Relaxed surfaces of CoLiTa4Sr6O18 (P-3)

Miller indices refer to the conventional cell with roughly a = 5.6 Å, c = 13.7 Å. A slab's termination, or an adsorbate's site, needn't be the most stable one. Unless it was free, the lattice is the bulk crystal's, which may come from another functional.

A (0001) slab (2 Co, 2 Li, 36 O, 12 Sr and 8 Ta atoms), relaxed in r2SCAN+rVV10:
60
Lattice="5.5796 0 0 0 9.6642 0 0 0 29.1522" pbc="T T F"
Li 5.509 9.62 8.254
O 3.847 9.247 8.845
Sr 5.553 6.251 8.927
O 0.329 1.547 9.001
Sr 2.792 1.795 9.001
O 4.128 3.816 8.985
O 1.335 4.195 9.047
O 3.129 6.481 9.004
O 1.09 8.454 8.985
Ta 2.738 8.079 9.813
Ta 0.032 3.19 9.883
Sr 2.807 4.862 11.025
O 2.57 0.02 11.23
O 4.272 2.229 11.25
O 5.393 4.847 11.23
O 4.31 7.457 11.211
Sr 5.572 9.654 11.227
O 1.497 2.583 11.294
O 1.511 7.083 11.264
Ta 2.789 1.605 12.43
Ta 5.578 6.452 12.387
Sr 0.004 3.247 13.434
Sr 2.784 8.032 13.44
O 4.124 0.63 13.497
O 1.292 0.917 13.504
O 2.959 3.227 13.518
O 1.324 5.492 13.492
O 4.081 5.764 13.468
O 0.153 8.073 13.505
Co 2.791 4.839 14.561
Co 5.579 9.658 14.592
O 5.41 1.605 15.634
O 1.498 3.915 15.648
O 2.637 6.423 15.647
Sr 2.785 1.585 15.718
O 4.245 4.202 15.655
Sr 0.006 6.464 15.712
O 4.289 8.732 15.684
O 1.466 9.004 15.66
Ta 0.001 3.227 16.722
Ta 2.792 8.044 16.765
O 1.293 2.249 17.858
O 4.098 2.604 17.903
O 0.219 4.812 17.922
Sr 2.798 4.842 17.925
O 4.06 7.04 17.941
O 1.279 7.413 17.888
O 2.977 9.649 17.922
Sr 5.562 9.634 18.127
Ta 2.758 1.642 19.27
Ta 0.052 6.418 19.339
O 1.455 0.637 20.105
O 5.24 8.016 20.148
O 4.241 1.016 20.167
Sr 5.577 3.037 20.151
O 2.461 3.285 20.151
O 1.7 6.042 20.167
Sr 2.817 8.245 20.225
O 4.522 5.25 20.307
Li 2.86 4.876 20.898

A (0001) slab (1 Co, 1 Li, 18 O, 6 Sr and 4 Ta atoms), relaxed in r2SCAN+rVV10 with the first 10 atoms held:
30
Lattice="5.5796 0 0 -2.7898 4.8321 0 0 0 28.1092" pbc="T T F"
Ta 2.79 1.611 12.411
O 4.124 0.658 13.497
O 1.298 0.932 13.497
Sr 0 3.221 13.453
O 2.948 3.242 13.497
Co 0 0 14.576
O -0.158 1.59 15.655
Sr 2.79 1.611 15.699
O 1.492 3.901 15.655
O -1.334 4.174 15.655
Li 0 0 8.243
O 0.335 1.624 8.903
O -1.551 3.73 8.903
O 1.216 4.31 8.903
Sr 2.79 1.611 9.079
Ta 0 3.221 9.839
O 2.575 0.012 11.172
O 4.282 2.224 11.172
O 1.513 2.596 11.172
Sr 0 0 11.321
Ta 0 3.221 16.837
O 3.013 0.003 17.886
O 1.286 2.222 17.886
O 4.071 2.607 17.886
Sr 0 0 18.255
Ta 2.79 1.611 19.344
O 1.602 0.468 20.171
O 4.373 1.153 20.171
O 2.395 3.211 20.171
Sr 0 3.221 20.45
